Relaxed structures: Fm-3m Rh(110) on Pm-3m PrHg(110)

2 cells of Rh(110) on 1 of PrHg(110), with [001] along [001]; the film is strained by +0.8% and +0.8% in the plane and −0.2% along its normal. The learned potential PET-MAD placed the film on the substrate, for up to three pairs of terminations. DFT then relaxed up to 6 Å on each side of the interface, with the rest of the substrate held and the rest of the film rigid, and the same atoms of each slab alone.

The interface (5 Hg, 5 Pr and 18 Rh atoms), relaxed in r2SCAN+rVV10:
28
Lattice="3.8251 0 0 0 5.4096 0 0 0 38.4" pbc="T T F"
Pr 3.822 5.393 7.282
Hg 1.91 2.689 7.472
Hg 1.92 0.001 9.957
Pr 0.002 2.701 10.197
Pr 0 0 12.913
Hg 1.913 2.705 12.913
Pr 0.006 2.707 15.59
Hg 1.918 0.028 15.718
Hg 1.924 2.495 18.131
Pr 0.02 5.21 18.712
Rh 1.933 1.136 20.516
Rh 1.934 3.797 20.519
Rh 0.021 2.458 21.817
Rh 0.021 5.162 21.772
Rh 1.934 1.096 23.144
Rh 1.934 3.814 23.143
Rh 0.022 2.456 24.481
Rh 0.022 5.161 24.485
Rh 1.934 1.102 25.819
Rh 1.934 3.807 25.819
Rh 0.022 2.454 27.108
Rh 0.022 5.159 27.108
Rh 1.938 1.103 28.474
Rh 1.938 3.808 28.474
Rh 0.025 2.451 29.83
Rh 0.025 5.156 29.83
Rh 1.939 1.098 31.018
Rh 1.939 3.803 31.018

The slab of Pm-3m PrHg(110) alone (5 Hg and 5 Pr atoms), relaxed in r2SCAN+rVV10:
10
Lattice="3.8251 0 0 0 5.4096 0 0 0 25.6" pbc="T T F"
Pr 3.822 5.393 7.166
Hg 1.91 2.689 7.356
Hg 1.92 0.001 9.841
Pr 0.002 2.701 10.081
Pr 0 0 12.797
Hg 1.913 2.705 12.797
Pr 3.823 2.7 15.486
Hg 1.91 5.404 15.59
Hg 1.91 2.699 18.095
Pr 3.823 5.403 18.169

The strained slab of Fm-3m Rh(110) alone (18 Rh atoms), relaxed in r2SCAN+rVV10:
18
Lattice="3.8251 0 0 0 5.4096 0 0 0 24" pbc="T T F"
Rh 1.949 1.046 6.792
Rh 1.949 3.751 6.792
Rh 0.036 2.398 7.992
Rh 0.036 5.103 7.992
Rh 1.948 1.046 9.338
Rh 1.948 3.751 9.338
Rh 0.036 2.399 10.688
Rh 0.036 5.104 10.688
Rh 1.948 1.047 12.011
Rh 1.948 3.752 12.011
Rh 0.035 2.399 13.299
Rh 0.035 5.103 13.299
Rh 1.952 1.048 14.666
Rh 1.952 3.752 14.666
Rh 0.039 2.396 16.022
Rh 0.039 5.101 16.022
Rh 1.952 1.042 17.21
Rh 1.952 3.747 17.21
